Relaxed crystal structures

CaOs4B4 (P42/n), no spin, relaxed in PBE:
{"group": "P4_2/n", "origin": 2, "cell": {"a": 7.54, "c": 4.04}, "sites": [["Ca", "2b", 0.25, 0.25, 0.75], ["Os", "8g", 0.6053, 0.1396, 0.1326], ["B", "8g", 0.5357, 0.4151, 0.1355]]}

CaYB8 (Cmmm), relaxed in PBE:
{"group": "Cmmm", "cell": {"a": 10.064, "b": 10.103, "c": 4.046}, "sites": [["Ca", "4g", 0.3182, 0, 0], ["Y", "4i", 0, 0.1833, 0], ["B", "8m", 0.25, 0.25, 0.2039], ["B", "4h", 0.0863, 0, 0.5], ["B", "4j", 0, 0.4133, 0.5], ["B", "8q", 0.1428, 0.3191, 0.5], ["B", "8q", 0.1808, 0.1438, 0.5]]}

CaReB4 (Cmmm), relaxed in PBE:
{"group": "Cmmm", "cell": {"a": 7.4, "b": 9.503, "c": 3.543}, "sites": [["Ca", "4i", 0, 0.3011, 0], ["Re", "4g", 0.1675, 0, 0], ["B", "4j", 0, 0.0927, 0.5], ["B", "4h", 0.3728, 0, 0.5], ["B", "8q", 0.2241, 0.1576, 0.5]]}

CaNb2B6 (P6/mmm), relaxed in PBE:
{"group": "P6/mmm", "cell": {"a": 3.109, "c": 10.817}, "sites": [["Ca", "1a", 0, 0, 0], ["Nb", "2e", 0, 0, 0.3475], ["B", "4h", "1/3", "2/3", 0.1903], ["B", "2d", "1/3", "2/3", 0.5]]}

CaTa2B6 (P6/mmm), relaxed in PBE:
{"group": "P6/mmm", "cell": {"a": 3.104, "c": 10.779}, "sites": [["Ca", "1a", 0, 0, 0], ["Ta", "2e", 0, 0, 0.3477], ["B", "4h", "1/3", "2/3", 0.1906], ["B", "2d", "1/3", "2/3", 0.5]]}

CaV2B6 (P6/mmm), relaxed in PBE:
{"group": "P6/mmm", "cell": {"a": 3.028, "c": 10.245}, "sites": [["Ca", "1a", 0, 0, 0], ["V", "2e", 0, 0, 0.3546], ["B", "4h", "1/3", "2/3", 0.204], ["B", "2d", "1/3", "2/3", 0.5]]}

CaMo2B6 (R-3m), relaxed in PBE:
{"group": "R-3m", "cell": {"a": 3.037, "c": 33.526}, "sites": [["Ca", "3a", 0, 0, 0], ["Mo", "6c", 0, 0, 0.11], ["B", "6c", 0, 0, 0.1758], ["B", "6c", 0, 0, 0.271], ["B", "6c", 0, 0, 0.3957]]}
